Relaxed structures from a DFT study of these cases:
- interstitial P in ZrSi2 (Cmcm)
- off-center P on Zr's site in ZrSi2 (Cmcm)
- P on Si's site in ZrSi2 (Cmcm)

They can include metastable forms and reference structures, such as a clean host or a free molecule. Learned potentials proposed many of the starting structures, and made any amorphous part.

A periodic cell (PSi144Zr72), relaxed in r2SCAN:
217
Lattice="-11.0661 0 10.9963 -11.0661 0 -10.9963 0 -14.8708 10.9963" pbc="T T T"
Si -12.918 -0.776 -8.245
Si -9.22 -0.766 -8.25
Si -9.225 -3.713 -6.418
Zr -11.068 -1.572 -6.415
Si -11.07 -8.204 -4.576
Zr -12.92 -5.855 -4.594
Zr -9.215 -5.86 -4.59
Si -11.068 -3.721 -4.585
Si -16.601 -0.779 -4.583
Si -12.914 -0.776 -4.58
Si -9.226 -0.777 -4.58
Si -5.538 -0.78 -4.584
Si -11.073 -6.604 -2.786
Si -12.916 -3.711 -2.753
Si -9.225 -3.713 -2.752
Si -5.535 -3.714 -2.751
Zr -14.756 -1.578 -2.75
Zr -7.383 -1.58 -2.75
Zr -11.07 -1.58 -2.75
Zr -11.072 -13.156 -0.916
Si -11.083 -10.376 -0.916
Si -14.78 -8.181 -0.916
Si -7.358 -8.195 -0.916
Si -11.073 -8.007 -0.916
Zr -16.605 -5.853 -0.916
Zr -5.529 -5.856 -0.916
Zr -12.918 -5.849 -0.916
Zr -9.217 -5.848 -0.916
Si -14.764 -3.719 -0.916
Si -11.069 -3.716 -0.916
Si -7.377 -3.723 -0.916
Si -3.688 -3.719 -0.916
Si -16.594 -0.774 -0.916
Si -12.912 -0.769 -0.916
Si -9.23 -0.773 -0.916
Si -5.549 -0.785 -0.916
Si -1.838 -0.75 -0.916
Si -20.302 -0.736 -0.916
Zr -12.92 -9.044 0.896
Zr -9.212 -9.011 0.909
Si -14.758 -6.669 0.923
Si -7.373 -6.67 0.921
Si -16.604 -3.712 0.917
Si -12.916 -3.711 0.92
Si -9.225 -3.713 0.92
Si -5.535 -3.714 0.918
Si -1.846 -3.708 0.914
Zr -18.45 -1.571 0.914
Zr -14.756 -1.578 0.917
Zr -11.07 -1.58 0.917
Zr -7.383 -1.58 0.917
Zr -3.69 -1.572 0.915
Si -11.073 -6.604 0.953
Si -11.039 -11.182 1.24
Zr -14.765 -13.296 2.744
Si -18.449 -8.199 2.747
Si -14.754 -8.208 2.744
Si -11.07 -8.204 2.744
Si -7.375 -8.205 2.749
Si -3.683 -8.198 2.75
Zr -20.29 -5.857 2.746
Zr -16.602 -5.86 2.748
Zr -5.533 -5.861 2.749
Zr -1.845 -5.857 2.747
Si -18.446 -3.719 2.746
Si -14.762 -3.72 2.749
Si -3.691 -3.72 2.747
Si -0.002 -3.718 2.747
Si -12.914 -0.776 2.747
Si -9.226 -0.777 2.747
Zr -11.069 -13.33 2.79
Zr -7.372 -13.295 2.752
Si -12.957 -11.16 2.778
Si -9.172 -11.154 2.79
Zr -12.92 -5.855 2.761
Zr -9.215 -5.86 2.757
Si -11.068 -3.721 2.753
Si -7.376 -3.722 2.751
Si -16.601 -0.779 2.751
Si -5.538 -0.78 2.751
Si -12.924 -14.113 4.587
Si -9.216 -14.112 4.589
Si -14.768 -11.147 4.593
Si -11.066 -11.149 4.608
Si -7.363 -11.148 4.603
Si -3.702 -11.147 4.57
Zr -16.6 -9.003 4.581
Zr -12.912 -9.007 4.58
Zr -9.221 -9.006 4.586
Zr -5.533 -9.003 4.583
Si -18.442 -6.666 4.578
Si -14.758 -6.669 4.582
Si -11.067 -6.664 4.585
Si -7.376 -6.666 4.586
Si -3.691 -6.669 4.581
Si -16.602 -3.715 4.581
Si -12.911 -3.713 4.584
Si -9.225 -3.713 4.586
Si -5.536 -3.715 4.582
Si -1.845 -3.713 4.579
Zr -18.447 -1.579 4.582
Zr -14.759 -1.578 4.581
Zr -11.068 -1.572 4.582
Zr -7.381 -1.579 4.581
Zr -3.693 -1.578 4.583
Zr -18.438 -13.295 6.411
Zr -14.757 -13.298 6.412
Zr -11.07 -13.302 6.418
Zr -7.384 -13.302 6.416
Zr -3.699 -13.296 6.419
Si -20.238 -11.154 6.373
Si -16.576 -11.153 6.401
Si -12.91 -11.157 6.418
Si -9.228 -11.159 6.419
Si -5.566 -11.157 6.398
Si -1.891 -11.16 6.386
Si -18.441 -8.205 6.414
Si -14.749 -8.198 6.414
Si -11.068 -8.201 6.414
Si -7.383 -8.199 6.417
Si -3.688 -8.208 6.42
Zr -16.599 -5.861 6.415
Zr -12.911 -5.857 6.417
Zr -9.224 -5.857 6.417
Zr -5.536 -5.86 6.416
Si -18.442 -3.722 6.412
Si -14.757 -3.72 6.417
Si -11.068 -3.718 6.417
Si -7.38 -3.719 6.418
Si -3.696 -3.72 6.415
Si -12.918 -0.776 6.412
Si -9.22 -0.766 6.417
Si -16.589 -14.115 8.242
Si -12.913 -14.107 8.246
Si -9.23 -14.11 8.247
Si -5.55 -14.121 8.247
Si -7.399 -11.154 8.249
Si -3.771 -11.154 8.217
Si -18.383 -11.147 8.206
Si -14.742 -11.149 8.247
Zr -16.581 -9.004 8.243
Zr -12.907 -9.007 8.246
Zr -9.227 -9.008 8.247
Zr -5.549 -9.011 8.246
Si -18.439 -6.67 8.242
Si -14.751 -6.661 8.248
Si -11.068 -6.665 8.247
Si -7.383 -6.662 8.249
Si -3.692 -6.669 8.241
Si -12.912 -3.708 8.249
Si -9.224 -3.709 8.25
Si -5.538 -3.712 8.246
Zr -14.756 -1.572 8.249
Zr -11.069 -1.569 8.244
Zr -7.384 -1.571 8.249
Si -11.07 -11.15 8.25
Zr -20.278 -9.011 8.255
Zr -1.854 -9.044 8.268
Zr -18.409 -13.324 10.08
Zr -14.748 -13.299 10.08
Zr -11.07 -13.3 10.08
Zr -7.396 -13.307 10.08
Zr -3.737 -13.318 10.08
Si -19.944 -11.17 10.08
Si -16.553 -11.154 10.08
Si -12.903 -11.157 10.08
Si -9.234 -11.159 10.08
Si -5.592 -11.164 10.08
P -2.228 -11.158 10.08
Si -14.747 -8.195 10.08
Si -11.067 -8.197 10.08
Si -7.385 -8.198 10.08
Zr -12.909 -5.854 10.08
Zr -9.226 -5.856 10.08
Si -11.067 -3.717 10.08
Si -7.384 -3.719 10.08
Si -20.301 -14.086 11.908
Si -16.589 -14.115 11.918
Si -12.913 -14.107 11.914
Si -9.23 -14.11 11.913
Si -5.55 -14.121 11.913
Si -1.839 -14.108 11.913
Si -11.07 -11.15 11.91
Si -7.399 -11.154 11.911
Si -3.771 -11.154 11.943
Si -14.742 -11.149 11.913
Zr -16.581 -9.004 11.916
Zr -12.907 -9.007 11.914
Zr -9.227 -9.008 11.913
Zr -5.549 -9.011 11.914
Si -14.751 -6.661 11.912
Si -11.068 -6.665 11.913
Si -7.383 -6.662 11.911
Si -9.224 -3.709 11.91
Zr -11.069 -1.569 11.916
Si -18.383 -11.147 11.954
Zr -14.757 -13.298 13.748
Zr -11.07 -13.302 13.742
Zr -7.384 -13.302 13.744
Si -12.91 -11.157 13.742
Si -9.228 -11.159 13.741
Si -11.068 -8.201 13.746
Si -16.576 -11.153 13.759
Si -5.566 -11.157 13.761
Si -16.602 -14.108 15.58
Si -12.924 -14.113 15.573
Si -9.216 -14.112 15.571
Si -5.536 -14.108 15.577
Si -11.066 -11.149 15.552
Si -7.363 -11.148 15.557
Zr -12.912 -9.007 15.58
Zr -9.221 -9.006 15.574
Si -11.067 -6.664 15.575
Zr -11.069 -13.33 17.37
Si -11.039 -11.182 18.92
Si -12.905 -14.108 19.244
Si -9.235 -14.086 19.249

A periodic cell (PSi144Zr72), relaxed in r2SCAN:
217
Lattice="-11.0661 0 10.9963 -11.0661 0 -10.9963 0 -14.8708 10.9963" pbc="T T T"
Si -12.91 -0.845 -8.202
Si -9.219 -0.756 -8.244
Si -12.91 -3.713 -6.41
Zr -11.055 -1.578 -6.403
Si -11.06 -8.19 -4.596
Zr -12.91 -5.856 -4.59
Zr -9.221 -5.855 -4.586
Si -11.066 -3.721 -4.579
Si -16.604 -0.767 -4.578
Si -12.91 -0.782 -4.571
Si -9.217 -0.767 -4.578
Si -5.535 -0.765 -4.587
Si -11.064 -6.663 -2.756
Si -5.537 -3.713 -2.752
Si -12.91 -3.715 -2.748
Si -9.219 -3.714 -2.749
Zr -14.757 -1.578 -2.744
Zr -11.064 -1.578 -2.744
Zr -7.373 -1.572 -2.747
Si -1.844 -0.843 -0.953
Zr -11.086 -13.261 -0.915
Si -14.75 -8.2 -0.92
Si -11.071 -8.2 -0.92
Si -7.368 -8.188 -0.925
Zr -16.597 -5.86 -0.919
Zr -12.91 -5.865 -0.921
Zr -9.224 -5.86 -0.919
Zr -5.531 -5.855 -0.92
Si -14.755 -3.725 -0.915
Si -11.066 -3.725 -0.915
Si -7.378 -3.721 -0.919
Si -20.288 -0.753 -0.917
Si -16.599 -0.772 -0.914
Si -12.91 -0.773 -0.914
Si -9.222 -0.772 -0.914
Si -5.533 -0.753 -0.917
Si -12.91 -11.933 0.889
Si -10.731 -11.129 0.94
Zr -12.91 -9.147 0.891
Zr -9.184 -8.976 0.911
Si -14.745 -6.687 0.914
Si -11.076 -6.687 0.914
Si -7.37 -6.657 0.913
Si -20.284 -3.714 0.915
Si -16.597 -3.715 0.914
Si -12.91 -3.718 0.915
Si -9.224 -3.715 0.914
Si -5.537 -3.714 0.915
Zr -18.443 -1.576 0.916
Zr -14.754 -1.579 0.915
Zr -11.067 -1.579 0.915
Zr -7.378 -1.576 0.916
Zr -3.691 -1.579 0.916
Si -18.453 -8.19 2.749
Si -14.743 -8.219 2.737
Si -11.077 -8.219 2.737
Si -7.367 -8.19 2.749
Si -3.688 -8.196 2.744
Zr -20.289 -5.856 2.746
Zr -16.595 -5.863 2.745
Zr -12.91 -5.869 2.749
Zr -9.226 -5.863 2.745
Zr -5.532 -5.856 2.746
Zr -1.844 -5.853 2.744
Si -18.442 -3.721 2.748
Si -14.755 -3.727 2.744
Si -11.066 -3.727 2.744
Si -7.379 -3.721 2.748
Si -16.597 -0.773 2.745
Si -12.91 -0.771 2.746
Si -9.224 -0.773 2.745
Zr -14.749 -13.296 2.764
Zr -11.072 -13.296 2.764
Zr -7.366 -13.299 2.751
Si -9.172 -11.158 2.793
Si -3.691 -3.722 2.751
Si -5.535 -0.756 2.752
Si -12.91 -11.14 3.077
Si -12.91 -14.12 4.594
Si -9.222 -14.098 4.585
Si -14.8 -11.153 4.634
Si -11.021 -11.153 4.634
Si -7.353 -11.15 4.594
Zr -16.604 -9.01 4.582
Zr -12.91 -8.983 4.613
Zr -9.217 -9.01 4.582
Zr -5.532 -9.003 4.575
Si -18.444 -6.656 4.58
Si -14.759 -6.67 4.577
Si -11.062 -6.67 4.577
Si -7.377 -6.656 4.58
Si -3.688 -6.656 4.574
Si -20.283 -3.714 4.58
Si -16.599 -3.715 4.577
Si -12.91 -3.718 4.576
Si -9.222 -3.715 4.577
Si -5.538 -3.714 4.58
Zr -18.442 -1.575 4.58
Zr -14.756 -1.578 4.575
Zr -11.065 -1.578 4.575
Zr -7.379 -1.575 4.58
Zr -3.7 -1.578 4.593
Zr -18.445 -13.302 6.415
Zr -14.757 -13.304 6.428
Zr -11.063 -13.304 6.428
Zr -7.375 -13.302 6.415
Zr -3.687 -13.297 6.407
Si -16.612 -11.161 6.434
Si -12.91 -11.162 6.449
Si -9.209 -11.161 6.434
Si -5.551 -11.156 6.387
Si -18.444 -8.198 6.411
Si -14.763 -8.196 6.419
Si -11.058 -8.196 6.419
Si -7.377 -8.198 6.411
Si -3.695 -8.19 6.4
Zr -16.598 -5.857 6.412
Zr -12.91 -5.864 6.412
Zr -9.223 -5.857 6.412
Zr -5.533 -5.855 6.41
Si -18.442 -3.718 6.413
Si -14.754 -3.723 6.408
Si -11.067 -3.723 6.408
Si -7.379 -3.718 6.413
Si -3.688 -3.721 6.418
Si -12.91 -0.787 6.401
Si -9.22 -0.765 6.409
Si -5.525 -14.097 8.247
Si -18.427 -11.151 8.234
Si -7.393 -11.151 8.234
Si -3.726 -11.144 8.175
Zr -20.286 -9.011 8.239
Zr -16.6 -9.008 8.245
Zr -9.221 -9.008 8.245
Zr -5.535 -9.011 8.239
Zr -1.844 -8.987 8.195
Si -18.442 -6.657 8.241
Si -14.755 -6.66 8.247
Si -11.066 -6.66 8.247
Si -7.379 -6.657 8.241
Si -3.69 -6.663 8.24
Si -12.91 -3.714 8.241
Si -9.218 -3.713 8.244
Si -5.536 -3.714 8.247
Zr -14.764 -1.576 8.236
Zr -11.057 -1.576 8.236
Zr -7.382 -1.572 8.249
Si -16.601 -14.107 8.252
Si -12.91 -14.109 8.253
Si -9.22 -14.107 8.252
Si -14.754 -11.149 8.256
Si -11.067 -11.149 8.256
Zr -12.91 -9.006 8.251
P -1.844 -11.126 9.718
Si -20.248 -11.151 10.037
Si -5.573 -11.151 10.037
Zr -18.438 -13.296 10.078
Zr -14.754 -13.299 10.082
Zr -11.067 -13.299 10.082
Zr -7.382 -13.296 10.078
Zr -3.669 -13.261 10.081
Si -16.59 -11.156 10.081
Si -12.91 -11.157 10.084
Si -9.231 -11.156 10.081
Si -14.754 -8.199 10.077
Si -11.067 -8.199 10.077
Si -7.387 -8.188 10.071
Zr -12.91 -5.854 10.077
Zr -9.224 -5.855 10.076
Si -14.756 -3.722 10.075
Si -11.064 -3.722 10.075
Si -7.377 -3.721 10.077
Si -1.844 -14.302 11.917
Si -20.288 -14.094 11.912
Si -16.598 -14.106 11.911
Si -12.91 -14.107 11.912
Si -9.222 -14.106 11.911
Si -5.533 -14.094 11.912
Si -18.407 -11.146 11.913
Si -14.749 -11.147 11.91
Si -11.072 -11.147 11.91
Si -7.413 -11.146 11.913
Si -4.024 -11.129 11.936
Zr -16.592 -9.003 11.909
Zr -12.91 -9.004 11.909
Zr -9.229 -9.003 11.909
Zr -5.571 -8.976 11.908
Si -14.752 -6.664 11.908
Si -11.068 -6.664 11.908
Si -7.385 -6.657 11.909
Si -12.91 -3.717 11.91
Zr -11.063 -1.579 11.912
Zr -14.753 -13.297 13.743
Zr -11.068 -13.297 13.743
Zr -7.388 -13.299 13.748
Si -16.591 -11.154 13.74
Si -12.91 -11.155 13.736
Si -9.23 -11.154 13.74
Si -11.067 -8.196 13.74
Si -11.063 -3.722 13.747
Si -5.583 -11.158 13.79
Si -16.596 -14.106 15.573
Si -12.91 -14.107 15.574
Si -9.225 -14.106 15.573
Si -5.533 -14.098 15.582
Si -7.402 -11.15 15.59
Si -14.752 -11.144 15.562
Si -11.068 -11.144 15.562
Zr -12.91 -8.998 15.563
Zr -9.223 -9.003 15.572
Si -11.066 -6.656 15.57
Zr -11.068 -13.297 17.403
Si -12.91 -11.152 17.364
Si -9.203 -11.156 17.383
Si -12.91 -14.135 19.233
Si -9.23 -14.097 19.244
Si -11.029 -11.144 19.172

A periodic cell (PSi144Zr71), relaxed in r2SCAN:
216
Lattice="-11.0661 0 10.9963 -11.0661 0 -10.9963 0 -14.8708 10.9963" pbc="T T T"
Si -12.898 -0.741 -8.263
Si -9.222 -0.77 -8.243
Si -9.222 -3.716 -6.415
Zr -11.066 -1.577 -6.414
Si -11.063 -8.198 -4.585
Zr -12.91 -5.859 -4.583
Zr -9.222 -5.861 -4.583
Si -11.066 -3.723 -4.583
Si -7.378 -3.721 -4.58
Si -16.599 -0.773 -4.582
Si -12.911 -0.773 -4.582
Si -9.222 -0.77 -4.586
Si -5.545 -0.741 -4.566
Si -11.064 -6.663 -2.751
Si -9.219 -3.714 -2.751
Si -12.91 -3.714 -2.75
Si -5.537 -3.714 -2.746
Zr -14.755 -1.577 -2.748
Zr -11.066 -1.578 -2.748
Zr -7.385 -1.581 -2.743
Zr -11.063 -13.3 -0.916
Si -9.228 -11.158 -0.916
Si -12.815 -11.09 -0.916
Si -14.755 -8.197 -0.916
Si -11.064 -8.197 -0.916
Si -7.379 -8.204 -0.916
Zr -16.599 -5.86 -0.916
Zr -12.91 -5.86 -0.916
Zr -9.223 -5.864 -0.916
Zr -5.534 -5.864 -0.916
Si -14.755 -3.723 -0.916
Si -11.067 -3.723 -0.916
Si -7.381 -3.727 -0.916
Si -20.288 -0.776 -0.916
Si -16.6 -0.768 -0.916
Si -12.91 -0.768 -0.916
Si -9.221 -0.776 -0.916
Si -5.515 -0.739 -0.916
Si -1.863 -0.739 -0.916
Si -11.054 -11.158 0.936
Si -7.376 -11.15 0.916
Zr -12.903 -8.997 0.926
Zr -9.222 -9.01 0.919
Si -14.755 -6.661 0.917
Si -11.064 -6.663 0.918
Si -7.378 -6.667 0.916
Si -16.6 -3.714 0.917
Si -12.91 -3.714 0.917
Si -9.219 -3.714 0.918
Si -5.537 -3.714 0.913
Zr -18.444 -1.578 0.915
Zr -14.755 -1.577 0.916
Zr -11.066 -1.578 0.915
Zr -7.385 -1.581 0.91
Zr -3.689 -1.58 0.927
Si -14.755 -11.088 1.015
Zr -11.073 -13.306 2.744
Zr -7.38 -13.299 2.743
Si -7.378 -8.202 2.748
Si -3.689 -8.202 2.747
Zr -5.534 -5.861 2.748
Zr -1.843 -5.861 2.748
Si -7.378 -3.721 2.748
Si -3.689 -3.721 2.742
Si -16.599 -0.773 2.749
Si -12.911 -0.773 2.749
Si -5.545 -0.741 2.734
Zr -14.755 -13.291 2.774
Si -12.891 -11.161 2.766
Si -9.219 -11.159 2.753
Si -18.447 -8.198 2.753
Si -14.755 -8.196 2.753
Si -11.063 -8.198 2.753
Zr -20.288 -5.861 2.751
Zr -16.599 -5.859 2.751
Zr -12.91 -5.859 2.751
Zr -9.222 -5.861 2.751
Si -18.443 -3.723 2.751
Si -14.755 -3.72 2.754
Si -11.066 -3.723 2.751
Si -9.222 -0.77 2.753
Si -12.904 -14.112 4.587
Si -9.222 -14.093 4.582
Si -18.448 -11.15 4.587
Si -14.755 -11.142 4.587
Si -11.061 -11.15 4.587
Si -7.382 -11.15 4.576
Si -3.689 -11.142 4.577
Zr -16.602 -9.008 4.587
Zr -12.907 -9.008 4.587
Zr -9.222 -9.009 4.582
Zr -5.536 -9.008 4.577
Si -18.444 -6.664 4.584
Si -14.755 -6.663 4.586
Si -11.066 -6.664 4.584
Si -7.378 -6.664 4.58
Si -3.689 -6.663 4.578
Si -16.596 -3.712 4.586
Si -12.913 -3.712 4.586
Si -9.222 -3.716 4.582
Si -5.53 -3.712 4.578
Si -1.847 -3.712 4.578
Zr -18.443 -1.577 4.582
Zr -14.755 -1.57 4.589
Zr -11.066 -1.577 4.582
Zr -7.377 -1.577 4.582
Zr -3.689 -1.57 4.575
Zr -18.446 -13.299 6.421
Zr -14.755 -13.297 6.411
Zr -11.064 -13.299 6.421
Zr -7.37 -13.306 6.42
Zr -3.689 -13.291 6.389
Si -16.601 -11.158 6.419
Si -12.909 -11.158 6.419
Si -9.225 -11.159 6.411
Si -5.553 -11.161 6.398
Si -18.444 -8.202 6.416
Si -14.755 -8.202 6.417
Si -11.065 -8.202 6.416
Si -7.381 -8.198 6.411
Si -3.689 -8.196 6.41
Zr -16.6 -5.861 6.416
Zr -12.909 -5.861 6.416
Zr -9.222 -5.861 6.413
Zr -5.533 -5.859 6.413
Si -14.755 -3.721 6.422
Si -11.065 -3.721 6.416
Si -7.377 -3.723 6.413
Si -3.689 -3.72 6.409
Si -9.222 -0.77 6.41
Si -12.898 -0.741 6.43
Si -3.689 -11.088 8.148
Si -16.598 -14.105 8.247
Si -12.911 -14.105 8.247
Si -9.216 -14.112 8.247
Si -7.389 -11.158 8.228
Si -18.442 -11.15 8.248
Si -14.755 -11.149 8.247
Si -11.067 -11.15 8.248
Zr -20.288 -9.01 8.245
Zr -16.6 -9.01 8.248
Zr -12.91 -9.01 8.248
Zr -9.222 -9.01 8.245
Zr -5.541 -8.997 8.237
Zr -1.837 -8.997 8.237
Si -18.444 -6.667 8.248
Si -14.755 -6.665 8.248
Si -11.065 -6.667 8.248
Si -7.379 -6.663 8.246
Si -3.689 -6.661 8.246
Si -9.225 -3.714 8.245
Si -5.533 -3.714 8.247
Zr -14.755 -1.58 8.236
Zr -7.378 -1.578 8.248
Si -5.445 -14.09 8.288
Si -12.906 -3.714 8.251
Zr -11.059 -1.581 8.253
Zr -18.449 -13.297 10.08
Zr -14.755 -13.297 10.08
Zr -11.061 -13.297 10.08
Zr -7.381 -13.3 10.08
P -3.689 -12.444 10.08
Si -16.6 -11.159 10.08
Si -12.909 -11.159 10.08
Si -9.215 -11.158 10.08
Si -5.629 -11.09 10.08
Si -14.755 -8.203 10.08
Si -11.064 -8.204 10.08
Si -7.38 -8.197 10.08
Zr -12.91 -5.864 10.08
Zr -9.22 -5.864 10.08
Si -14.755 -3.723 10.08
Si -11.062 -3.727 10.08
Si -7.377 -3.723 10.08
Si -20.294 -14.112 11.912
Si -16.598 -14.105 11.913
Si -12.911 -14.105 11.913
Si -9.216 -14.112 11.912
Si -5.445 -14.09 11.872
Si -1.932 -14.09 11.872
Si -7.389 -11.158 11.932
Si -14.755 -11.149 11.913
Si -11.067 -11.15 11.912
Zr -16.6 -9.01 11.912
Zr -12.91 -9.01 11.912
Zr -9.222 -9.01 11.915
Zr -5.541 -8.997 11.922
Si -14.755 -6.665 11.912
Si -11.065 -6.667 11.912
Si -7.379 -6.663 11.914
Si -12.906 -3.714 11.909
Si -9.225 -3.714 11.914
Zr -11.059 -1.581 11.907
Zr -14.755 -13.297 13.749
Zr -11.064 -13.299 13.739
Zr -7.37 -13.306 13.74
Si -16.601 -11.158 13.741
Si -12.909 -11.158 13.741
Si -9.225 -11.159 13.749
Si -11.065 -8.202 13.744
Si -11.065 -3.721 13.744
Si -5.553 -11.161 13.762
Si -16.606 -14.112 15.573
Si -12.904 -14.112 15.573
Si -9.222 -14.093 15.578
Si -5.54 -14.112 15.583
Si -11.061 -11.15 15.573
Zr -12.907 -9.008 15.573
Zr -9.222 -9.009 15.578
Si -11.066 -6.664 15.576
Zr -11.073 -13.306 17.416
Si -12.891 -11.161 17.394
Si -9.219 -11.159 17.407
Si -9.228 -14.112 19.244
Si -11.054 -11.158 19.224
Si -12.998 -14.09 19.284

A periodic cell (PSi143Zr72), relaxed in r2SCAN:
216
Lattice="-11.0661 0 10.9963 -11.0661 0 -10.9963 0 -14.8708 10.9963" pbc="T T T"
Si -12.91 -0.772 -8.251
Si -9.222 -0.763 -8.249
Si -12.91 -3.712 -6.416
Si -9.222 -3.712 -6.415
Zr -11.066 -1.574 -6.416
Si -11.065 -8.197 -4.582
Zr -12.91 -5.857 -4.583
Zr -9.221 -5.859 -4.582
Si -11.066 -3.72 -4.582
Si -16.6 -0.767 -4.583
Si -12.91 -0.768 -4.583
Si -9.221 -0.767 -4.583
Si -5.534 -0.767 -4.579
Si -11.072 -11.133 -2.749
Si -11.065 -6.661 -2.749
Si -16.598 -3.712 -2.749
Si -12.91 -3.712 -2.749
Si -9.223 -3.712 -2.749
Si -5.541 -3.716 -2.749
Zr -14.755 -1.574 -2.749
Zr -11.066 -1.574 -2.749
Zr -7.377 -1.575 -2.749
Zr -11.091 -13.295 -0.945
Si -9.225 -11.159 -0.916
Si -12.91 -11.143 -0.921
Si -14.756 -8.197 -0.916
Si -11.065 -8.197 -0.916
Si -7.378 -8.205 -0.916
Zr -16.6 -5.859 -0.916
Zr -12.91 -5.857 -0.916
Zr -9.221 -5.859 -0.916
Zr -5.533 -5.86 -0.917
Si -14.755 -3.72 -0.916
Si -11.066 -3.72 -0.916
Si -7.378 -3.721 -0.916
Si -20.287 -0.767 -0.919
Si -16.6 -0.767 -0.916
Si -12.91 -0.768 -0.915
Si -9.221 -0.767 -0.916
Si -5.534 -0.767 -0.919
Si -1.844 -0.829 -0.906
Si -11.067 -11.151 0.91
Si -7.378 -11.15 0.917
Zr -12.91 -9.009 0.915
Zr -9.223 -9.012 0.916
Si -14.755 -6.665 0.917
Si -11.066 -6.665 0.917
Si -7.377 -6.669 0.916
Si -20.285 -3.714 0.916
Si -16.599 -3.712 0.917
Si -12.91 -3.712 0.918
Si -9.222 -3.712 0.917
Si -5.536 -3.714 0.916
Si -1.844 -3.712 0.914
Zr -18.444 -1.572 0.915
Zr -14.755 -1.574 0.918
Zr -11.066 -1.574 0.918
Zr -7.377 -1.572 0.915
Zr -3.693 -1.577 0.915
Zr -14.752 -13.297 2.74
Zr -11.068 -13.297 2.74
Zr -7.377 -13.297 2.749
Si -12.91 -11.158 2.745
Si -9.222 -11.159 2.747
Si -18.443 -8.204 2.749
Si -14.755 -8.203 2.748
Si -11.066 -8.203 2.748
Si -7.377 -8.204 2.749
Si -3.689 -8.203 2.75
Zr -20.287 -5.86 2.749
Zr -16.599 -5.86 2.75
Zr -9.221 -5.86 2.75
Zr -5.533 -5.86 2.749
Zr -1.844 -5.859 2.748
Si -18.443 -3.72 2.749
Si -14.755 -3.722 2.75
Si -11.066 -3.722 2.75
Si -7.377 -3.72 2.749
Si -3.689 -3.722 2.749
Si -5.533 -0.763 2.747
Zr -12.91 -5.859 2.75
Si -16.599 -0.763 2.751
Si -12.91 -0.772 2.753
Si -9.222 -0.763 2.751
Si -12.91 -14.105 4.578
Si -9.223 -14.101 4.58
Si -14.754 -11.151 4.579
Si -11.066 -11.151 4.579
Si -3.688 -11.151 4.588
Si -7.377 -11.15 4.582
Zr -16.599 -9.012 4.581
Zr -12.91 -9.012 4.58
Zr -9.222 -9.012 4.581
Zr -5.532 -9.012 4.583
Si -18.444 -6.669 4.582
Si -14.755 -6.669 4.582
Si -11.066 -6.669 4.582
Si -7.377 -6.669 4.582
Si -3.689 -6.665 4.581
Si -16.602 -3.714 4.582
Si -12.91 -3.712 4.584
Si -9.219 -3.714 4.582
Si -5.533 -3.712 4.581
Zr -18.443 -1.572 4.583
Zr -14.759 -1.577 4.584
Zr -11.061 -1.577 4.584
Zr -7.378 -1.572 4.583
Zr -3.689 -1.574 4.58
Zr -18.445 -13.295 6.413
Zr -14.754 -13.297 6.413
Zr -11.067 -13.297 6.413
Zr -7.376 -13.295 6.413
Zr -3.664 -13.295 6.443
Si -16.599 -11.158 6.413
Si -12.91 -11.159 6.413
Si -9.222 -11.158 6.413
Si -5.529 -11.159 6.414
Si -1.844 -11.143 6.419
Si -18.444 -8.205 6.414
Si -14.754 -8.206 6.414
Si -11.066 -8.206 6.414
Si -7.377 -8.205 6.414
Si -3.69 -8.197 6.414
Zr -16.599 -5.86 6.415
Zr -12.91 -5.861 6.415
Zr -9.221 -5.86 6.415
Zr -5.534 -5.859 6.414
Si -18.444 -3.721 6.414
Si -14.757 -3.724 6.417
Si -11.064 -3.724 6.417
Si -7.377 -3.721 6.414
Si -3.689 -3.72 6.414
Si -12.91 -0.829 6.404
Si -9.221 -0.767 6.417
Si -16.6 -14.102 8.247
Si -12.91 -14.105 8.247
Si -9.221 -14.102 8.247
Si -5.537 -14.1 8.247
Si -14.755 -11.151 8.247
Si -11.066 -11.151 8.247
Si -18.445 -11.15 8.247
Si -7.376 -11.15 8.247
Si -3.683 -11.133 8.247
Zr -20.289 -9.011 8.247
Zr -16.599 -9.012 8.247
Zr -12.91 -9.013 8.247
Zr -9.222 -9.012 8.247
Zr -5.532 -9.011 8.247
Zr -1.844 -8.993 8.247
Si -18.444 -6.669 8.247
Si -14.755 -6.672 8.247
Si -11.066 -6.672 8.247
Si -7.377 -6.669 8.247
Si -3.69 -6.661 8.247
Si -12.91 -3.716 8.247
Si -9.214 -3.716 8.247
Zr -14.748 -1.576 8.247
Zr -11.073 -1.576 8.247
Zr -7.377 -1.575 8.247
Zr -18.445 -13.295 10.081
Zr -14.754 -13.297 10.081
Zr -11.067 -13.297 10.081
Zr -7.376 -13.295 10.081
Zr -3.664 -13.295 10.052
Si -16.599 -11.158 10.081
Si -12.91 -11.159 10.082
Si -9.222 -11.158 10.081
Si -5.529 -11.159 10.08
Si -14.754 -8.206 10.08
Si -11.066 -8.206 10.08
Si -7.377 -8.205 10.08
Zr -12.91 -5.861 10.08
Zr -9.221 -5.86 10.079
Si -14.757 -3.724 10.078
Si -11.064 -3.724 10.078
Si -7.377 -3.721 10.08
Si -20.294 -14.099 11.905
Si -16.598 -14.101 11.914
Si -12.91 -14.105 11.917
Si -9.223 -14.101 11.914
Si -5.527 -14.099 11.905
Si -1.844 -14.111 11.901
Si -14.754 -11.151 11.915
Si -11.066 -11.151 11.915
Si -3.688 -11.151 11.906
Si -7.377 -11.15 11.913
Zr -16.599 -9.012 11.914
Zr -12.91 -9.012 11.914
Zr -9.222 -9.012 11.914
Zr -5.532 -9.012 11.912
Si -14.755 -6.669 11.912
Si -11.066 -6.669 11.912
Si -7.377 -6.669 11.913
Zr -11.061 -1.577 11.911
Zr -7.377 -13.297 13.745
Si -16.598 -11.159 13.747
Si -12.91 -11.158 13.75
Si -9.222 -11.159 13.747
Si -5.532 -11.159 13.744
Si -11.066 -8.203 13.746
Si -11.066 -3.722 13.745
Zr -14.752 -13.297 13.755
Zr -11.068 -13.297 13.755
Si -16.593 -14.099 15.585
Si -12.91 -14.111 15.59
Si -9.228 -14.099 15.585
Si -5.532 -14.101 15.576
Si -11.067 -11.151 15.585
Si -7.378 -11.15 15.578
Zr -12.91 -9.009 15.58
Zr -9.223 -9.012 15.579
Si -11.066 -6.665 15.577
Zr -11.091 -13.295 17.439
Si -9.225 -11.159 17.411
P -12.91 -14.168 19.244
Si -9.217 -14.1 19.244
